Relaxed point defects in SrTi2O5 (Cmcm)

Each is one defect in a periodic cell, named by the atoms that it adds and removes. Nearby atoms may have rearranged, and its site needn't be the most stable one. Unless it was free, the lattice is the bulk crystal's, which may come from another functional.

V in place of one Sr atom (O50Sr9Ti20V, charge +3), loosely relaxed in r2SCAN:
80
Lattice="0 0 -10.0269 0 10.0517 0 9.6823 5.0259 0" pbc="T T T"
O 1.907 3.26 -9.693
O 5.833 3.301 -9.666
Ti 0.004 3.649 -9.656
O 0.002 8.22 -9.713
O 3.858 8.329 -9.663
O 7.78 8.281 -9.685
Ti 3.941 3.635 -9.398
Ti 1.887 8.609 -9.418
Ti 5.76 8.655 -9.399
Ti 7.813 13.643 -9.418
O 0.001 5.33 -8.913
O 3.962 5.448 -8.884
O 5.73 10.469 -8.885
O 8.333 5.493 -8.799
O 1.349 10.518 -8.795
V 0.012 0.922 -7.507
O 0.005 2.59 -7.509
O 3.831 3.164 -7.522
Sr 6.014 5.738 -7.518
Sr 1.983 5.754 -7.528
O 5.859 8.189 -7.523
O 2.017 8.267 -7.522
Sr 3.674 10.761 -7.52
Sr 7.706 10.782 -7.525
O 7.678 13.295 -7.524
O 8.346 5.491 -6.268
O 1.349 10.519 -6.263
O 3.957 5.447 -6.161
O 5.733 10.47 -6.161
O 0.003 5.321 -6.141
Ti 3.938 3.631 -5.649
Ti 1.89 8.602 -5.627
Ti 5.76 8.658 -5.647
Ti 7.812 13.628 -5.629
O 5.832 3.299 -5.38
Ti 0.004 3.646 -5.399
O 3.859 8.329 -5.383
O 1.909 3.256 -5.345
O 0.005 8.215 -5.338
O 7.777 8.28 -5.348
O 5.848 6.728 -4.799
O 1.936 6.773 -4.768
O 3.842 11.755 -4.804
O 7.756 11.797 -4.766
Ti 3.935 6.405 -4.459
Ti 5.745 11.433 -4.457
Ti 1.897 1.477 -4.38
Ti 7.785 6.499 -4.379
Ti 9.679 11.472 -4.418
O 0.004 1.841 -4.298
O 7.73 4.653 -4.037
O 1.964 9.682 -4.035
O 3.894 4.599 -3.941
O 5.793 9.624 -3.94
O 0.004 4.625 -3.837
O 2.099 1.836 -2.506
Sr 2.011 4.343 -2.509
Sr 5.835 4.286 -2.512
O 3.918 6.829 -2.508
O 0.002 6.901 -2.513
O 7.59 6.856 -2.511
Sr 3.854 9.31 -2.508
Sr 0.007 9.409 -2.51
Sr 7.679 9.358 -2.513
O 5.766 11.856 -2.509
O 0.001 4.626 -1.186
O 3.894 4.599 -1.077
O 5.798 9.623 -1.078
O 7.727 4.653 -0.995
O 1.966 9.68 -0.989
O 0.002 1.85 -0.72
Ti 1.899 1.471 -0.617
Ti 3.935 6.409 -0.561
Ti 7.791 6.492 -0.614
Ti 5.751 11.431 -0.56
Ti 9.677 11.474 -0.593
O 7.752 11.796 -0.255
O 5.85 6.729 -0.221
O 1.934 6.774 -0.249
O 3.839 11.755 -0.21

V in place of one Sr atom (O50Sr9Ti20V, charge +1, atomic moments summing to 1.9 μB), loosely relaxed in r2SCAN:
80
Lattice="0 0 -10.0269 0 10.0517 0 9.6823 5.0259 0" pbc="T T T"
O 1.92 3.257 -9.69
O 5.823 3.304 -9.69
O 3.862 8.333 -9.678
O 7.76 8.29 -9.697
O 9.675 13.254 -9.7
Ti 0.005 3.604 -9.5
Ti 3.926 3.634 -9.411
Ti 1.865 8.656 -9.407
Ti 5.759 8.657 -9.412
Ti 7.802 13.694 -9.435
O 0.002 5.345 -8.882
O 3.945 5.449 -8.891
O 8.12 5.508 -8.878
O 5.747 10.472 -8.894
O 1.472 10.511 -8.831
V 0.008 0.919 -7.524
O 0.004 2.795 -7.52
O 3.845 3.169 -7.523
Sr 5.973 5.74 -7.507
Sr 1.993 5.791 -7.519
O 5.851 8.196 -7.523
O 2.012 8.269 -7.519
Sr 3.715 10.762 -7.533
Sr 7.696 10.812 -7.525
O 7.681 13.29 -7.535
O 0.003 5.338 -6.167
O 3.938 5.445 -6.151
O 8.219 5.479 -6.222
O 1.564 10.529 -6.166
O 5.746 10.473 -6.154
Ti 0.006 3.603 -5.553
Ti 3.938 3.628 -5.629
Ti 1.891 8.673 -5.61
Ti 5.77 8.655 -5.63
Ti 7.839 13.692 -5.643
O 5.831 3.305 -5.372
O 0.015 8.222 -5.355
O 3.867 8.333 -5.357
O 7.769 8.281 -5.353
O 1.928 3.259 -5.342
O 5.837 6.729 -4.8
O 3.862 11.765 -4.778
O 7.763 11.79 -4.755
O 1.938 6.755 -4.744
Ti 3.894 6.414 -4.45
Ti 5.795 11.444 -4.455
Ti 1.909 1.436 -4.436
O 0.012 1.832 -4.378
Ti 0.003 6.397 -4.412
Ti 7.777 6.47 -4.396
O 7.73 4.62 -3.991
O 1.961 9.638 -3.955
O 0.003 4.602 -3.891
O 3.865 4.605 -3.925
O 5.837 9.631 -3.927
O 2.066 1.803 -2.491
Sr 1.957 4.265 -2.516
Sr 5.811 4.323 -2.514
O 7.619 6.83 -2.53
O 0.005 6.881 -2.51
O 3.915 6.859 -2.508
Sr 3.882 9.349 -2.507
Sr 7.733 9.295 -2.503
Sr 0.004 9.381 -2.504
O 5.766 11.884 -2.509
O 0.007 4.604 -1.127
O 3.855 4.607 -1.091
O 7.727 4.616 -1.063
O 5.827 9.632 -1.093
O 1.967 9.648 -1.027
Ti 1.905 1.442 -0.611
Ti 3.894 6.419 -0.569
Ti 7.774 6.459 -0.568
O 9.675 6.865 -0.641
Ti 5.785 11.44 -0.573
Ti 9.677 11.426 -0.596
O 1.93 6.769 -0.258
O 7.752 11.783 -0.276
O 5.83 6.739 -0.246
O 3.849 11.756 -0.217

V in place of one Sr atom (O50Sr9Ti20V, charge +2, atomic moments summing to 0.9 μB), loosely relaxed in r2SCAN:
80
Lattice="0 0 -10.0269 0 10.0517 0 9.6823 5.0259 0" pbc="T T T"
O 1.912 3.268 -9.706
O 5.826 3.309 -9.666
O 0.003 8.229 -9.71
O 3.865 8.339 -9.657
O 7.78 8.291 -9.702
Ti 0.007 3.648 -9.641
Ti 3.932 3.641 -9.404
Ti 1.877 8.65 -9.411
Ti 5.761 8.66 -9.403
Ti 7.815 13.669 -9.415
O 0.003 5.334 -8.911
O 3.953 5.455 -8.889
O 5.74 10.476 -8.888
O 8.246 5.499 -8.83
O 1.437 10.522 -8.826
V 0.005 0.969 -7.521
O 0.005 2.652 -7.514
O 3.828 3.174 -7.523
Sr 5.998 5.749 -7.518
Sr 1.979 5.762 -7.524
O 5.868 8.199 -7.522
O 2.007 8.259 -7.526
Sr 3.694 10.772 -7.521
Sr 7.712 10.785 -7.523
O 7.685 13.282 -7.529
O 3.948 5.453 -6.157
O 8.257 5.484 -6.226
O 1.44 10.52 -6.222
O 5.742 10.476 -6.157
O 0.004 5.327 -6.14
Ti 3.936 3.636 -5.641
Ti 1.879 8.648 -5.633
Ti 5.764 8.66 -5.639
Ti 7.825 13.677 -5.639
O 5.828 3.309 -5.387
Ti 0.003 3.645 -5.41
O 3.865 8.34 -5.389
O 1.912 3.265 -5.334
O 0.005 8.223 -5.344
O 7.778 8.288 -5.335
O 5.841 6.734 -4.796
O 1.936 6.777 -4.758
O 3.851 11.764 -4.798
O 7.758 11.797 -4.753
Ti 3.913 6.419 -4.455
Ti 5.771 11.445 -4.457
Ti 1.896 1.447 -4.419
Ti 7.783 6.472 -4.402
Ti 9.679 11.477 -4.413
O 0.006 1.838 -4.323
O 7.717 4.629 -4.002
O 1.974 9.657 -4.003
O 3.886 4.611 -3.935
O 5.811 9.634 -3.936
O 0.005 4.631 -3.838
O 2.083 1.798 -2.509
Sr 2.004 4.272 -2.514
Sr 5.825 4.31 -2.507
O 7.606 6.826 -2.515
O 0.003 6.919 -2.511
O 3.925 6.854 -2.508
Sr 3.869 9.341 -2.511
Sr 7.69 9.3 -2.51
Sr 0.005 9.441 -2.508
O 5.763 11.875 -2.507
O 0.007 4.632 -1.183
O 3.881 4.613 -1.083
O 5.812 9.633 -1.083
O 7.718 4.632 -1.019
O 1.978 9.66 -1.018
O 0.004 1.844 -0.697
Ti 1.905 1.446 -0.602
Ti 3.916 6.424 -0.567
Ti 0.004 6.454 -0.603
Ti 7.792 6.468 -0.586
Ti 5.772 11.442 -0.565
O 1.936 6.779 -0.26
O 7.756 11.799 -0.265
O 5.844 6.737 -0.228
O 3.848 11.764 -0.22

V in place of one Sr atom (O50Sr9Ti20V, charge +3), loosely relaxed in HSE06:
80
Lattice="0 0 -10.0269 0 10.0517 0 9.6823 5.0259 0" pbc="T T T"
O 1.901 3.252 -9.715
O 5.828 3.292 -9.667
Ti 0.004 3.664 -9.69
O 0.003 8.208 -9.712
O 3.862 8.319 -9.665
O 7.785 8.276 -9.711
Ti 3.951 3.64 -9.4
Ti 1.883 8.607 -9.413
Ti 5.751 8.666 -9.399
Ti 7.818 13.64 -9.411
O 0.001 5.318 -8.924
O 3.955 5.444 -8.894
O 5.736 10.469 -8.894
O 8.328 5.482 -8.804
O 1.35 10.509 -8.798
V 0.011 0.896 -7.506
O 0.005 2.545 -7.51
O 3.822 3.178 -7.521
Sr 1.981 5.754 -7.526
Sr 6.008 5.759 -7.519
O 5.871 8.207 -7.522
O 2.019 8.263 -7.522
Sr 3.683 10.781 -7.523
Sr 7.706 10.779 -7.525
O 7.676 13.285 -7.523
O 8.346 5.481 -6.274
O 1.349 10.514 -6.269
O 3.951 5.443 -6.151
O 0.002 5.311 -6.128
O 5.738 10.47 -6.15
Ti 3.947 3.638 -5.647
Ti 1.887 8.597 -5.635
Ti 5.752 8.668 -5.644
Ti 7.816 13.625 -5.639
O 5.828 3.29 -5.378
Ti 0.004 3.663 -5.362
O 3.863 8.32 -5.382
O 1.904 3.252 -5.322
O 0.005 8.206 -5.336
O 7.782 8.276 -5.323
O 5.848 6.743 -4.793
O 1.934 6.79 -4.759
O 3.842 11.77 -4.795
O 7.76 11.814 -4.756
Ti 3.942 6.401 -4.455
Ti 5.739 11.43 -4.452
Ti 1.893 1.477 -4.37
Ti 7.787 6.499 -4.368
Ti 9.68 11.48 -4.406
O 0.004 1.841 -4.302
O 7.727 4.657 -4.057
O 1.967 9.686 -4.056
O 3.899 4.608 -3.941
O 5.789 9.635 -3.94
O 0.004 4.642 -3.822
O 2.085 1.82 -2.507
Sr 2.024 4.318 -2.507
Sr 5.839 4.278 -2.513
O 3.912 6.826 -2.507
O 7.602 6.838 -2.51
O 0.003 6.917 -2.513
Sr 3.851 9.3 -2.51
Sr 7.665 9.334 -2.509
Sr 0.005 9.419 -2.514
O 5.77 11.856 -2.508
O 0.003 4.642 -1.199
O 3.901 4.607 -1.076
O 5.791 9.635 -1.077
O 7.724 4.65 -0.983
O 1.968 9.681 -0.976
O 0.002 1.847 -0.717
Ti 1.892 1.466 -0.622
Ti 3.942 6.404 -0.565
Ti 7.795 6.483 -0.615
Ti 5.745 11.43 -0.565
Ti 9.678 11.48 -0.603
O 1.932 6.79 -0.26
O 7.758 11.812 -0.266
O 5.851 6.743 -0.225
O 3.838 11.769 -0.219

V in place of one Sr atom (O50Sr9Ti20V, charge +2, atomic moments summing to 0.9 μB), loosely relaxed in HSE06:
80
Lattice="0 0 -10.0269 0 10.0517 0 9.6823 5.0259 0" pbc="T T T"
O 1.907 3.259 -9.725
O 5.824 3.304 -9.672
Ti 0.007 3.656 -9.666
O 0.004 8.224 -9.709
O 3.867 8.33 -9.665
O 7.784 8.286 -9.722
Ti 3.936 3.641 -9.407
Ti 1.878 8.649 -9.407
Ti 5.757 8.668 -9.407
Ti 7.815 13.673 -9.411
O 0.004 5.321 -8.921
O 3.943 5.447 -8.9
O 5.748 10.476 -8.901
O 8.239 5.497 -8.834
O 1.444 10.516 -8.831
V 0.006 0.93 -7.521
O 0.006 2.597 -7.516
O 3.833 3.188 -7.523
Sr 1.981 5.771 -7.523
Sr 5.99 5.773 -7.518
O 5.865 8.22 -7.522
O 2.004 8.261 -7.524
Sr 3.701 10.795 -7.523
Sr 7.71 10.795 -7.524
O 7.691 13.285 -7.529
O 8.249 5.484 -6.22
O 1.448 10.516 -6.216
O 0.003 5.316 -6.13
O 3.94 5.446 -6.146
O 5.75 10.476 -6.145
Ti 3.94 3.637 -5.638
Ti 1.882 8.649 -5.635
Ti 5.76 8.667 -5.635
Ti 7.826 13.683 -5.641
O 5.826 3.304 -5.381
Ti 0.004 3.653 -5.385
O 3.868 8.332 -5.38
O 1.908 3.258 -5.316
O 0.006 8.22 -5.343
O 7.782 8.284 -5.316
O 5.841 6.749 -4.784
O 1.933 6.791 -4.753
O 3.851 11.774 -4.785
O 7.764 11.814 -4.749
Ti 3.912 6.414 -4.452
Ti 5.773 11.445 -4.452
Ti 1.892 1.44 -4.414
Ti 7.784 6.468 -4.397
Ti 9.679 11.48 -4.404
O 0.006 1.835 -4.334
O 7.719 4.632 -4.01
O 1.974 9.657 -4.01
O 3.883 4.618 -3.935
O 5.812 9.646 -3.936
O 0.004 4.643 -3.832
O 2.062 1.791 -2.508
Sr 2.006 4.261 -2.513
Sr 5.826 4.3 -2.507
O 3.918 6.849 -2.508
O 7.627 6.818 -2.516
O 0.003 6.923 -2.51
Sr 3.867 9.328 -2.511
Sr 7.686 9.289 -2.509
Sr 0.005 9.426 -2.508
O 5.767 11.877 -2.508
O 0.006 4.643 -1.189
O 3.879 4.618 -1.083
O 5.812 9.645 -1.084
O 7.72 4.633 -1.011
O 1.976 9.659 -1.009
O 0.002 1.839 -0.685
Ti 1.9 1.438 -0.607
Ti 3.915 6.418 -0.572
Ti 0.004 6.456 -0.612
Ti 7.793 6.461 -0.591
Ti 5.772 11.443 -0.572
O 1.931 6.791 -0.266
O 7.761 11.816 -0.269
O 5.845 6.751 -0.238
O 3.847 11.773 -0.235

V in place of one Sr atom (O50Sr9Ti20V, charge +1, atomic moments summing to 1.9 μB), relaxed in HSE06:
80
Lattice="0 0 -10.0269 0 10.0517 0 9.6823 5.0259 0" pbc="T T T"
O 1.917 3.251 -9.705
O 5.822 3.3 -9.694
O 3.865 8.327 -9.678
O 7.763 8.283 -9.711
O 9.676 13.255 -9.703
Ti 0.005 3.602 -9.498
Ti 3.924 3.634 -9.413
Ti 1.863 8.663 -9.405
Ti 5.761 8.66 -9.413
Ti 7.805 13.693 -9.432
O 0.001 5.33 -8.891
O 3.94 5.443 -8.902
O 8.111 5.507 -8.879
O 5.755 10.469 -8.905
O 1.488 10.509 -8.836
V 0.003 0.897 -7.527
O 0.004 2.771 -7.519
O 3.854 3.18 -7.524
Sr 1.987 5.799 -7.521
Sr 5.969 5.762 -7.503
O 5.84 8.21 -7.521
O 2.003 8.27 -7.519
Sr 3.719 10.785 -7.537
Sr 7.701 10.82 -7.522
O 7.694 13.292 -7.534
O 0.004 5.324 -6.158
O 8.205 5.476 -6.213
O 1.574 10.528 -6.167
O 3.93 5.44 -6.14
O 5.749 10.47 -6.141
Ti 0.005 3.599 -5.553
Ti 3.936 3.63 -5.63
Ti 1.889 8.674 -5.613
Ti 5.771 8.659 -5.628
Ti 7.841 13.697 -5.643
O 5.827 3.301 -5.369
O 0.015 8.225 -5.351
O 3.868 8.327 -5.353
O 1.924 3.255 -5.33
O 7.77 8.276 -5.337
O 5.837 6.741 -4.783
O 3.862 11.779 -4.759
O 1.936 6.769 -4.738
O 7.765 11.802 -4.749
Ti 1.9 1.432 -4.441
O 0.014 1.832 -4.398
Ti 0.001 6.396 -4.408
Ti 3.891 6.411 -4.445
Ti 7.784 6.466 -4.393
Ti 5.796 11.444 -4.45
O 7.725 4.623 -3.997
O 1.964 9.643 -3.966
O 0.002 4.612 -3.894
O 3.868 4.613 -3.929
O 5.835 9.642 -3.93
O 2.038 1.796 -2.489
Sr 1.961 4.251 -2.517
Sr 5.812 4.308 -2.512
O 7.647 6.823 -2.535
O 0.002 6.874 -2.51
O 3.909 6.853 -2.507
Sr 3.879 9.333 -2.508
Sr 7.73 9.277 -2.502
Sr 0.005 9.367 -2.507
O 5.777 11.882 -2.508
O 0.007 4.613 -1.124
O 3.857 4.615 -1.088
O 7.727 4.619 -1.053
O 5.825 9.642 -1.09
O 1.97 9.651 -1.02
Ti 1.899 1.438 -0.615
Ti 3.892 6.417 -0.572
Ti 7.781 6.454 -0.568
O 9.674 6.862 -0.618
Ti 5.789 11.44 -0.578
Ti 9.68 11.424 -0.603
O 1.928 6.78 -0.263
O 5.831 6.751 -0.263
O 7.757 11.796 -0.281
O 3.852 11.769 -0.237
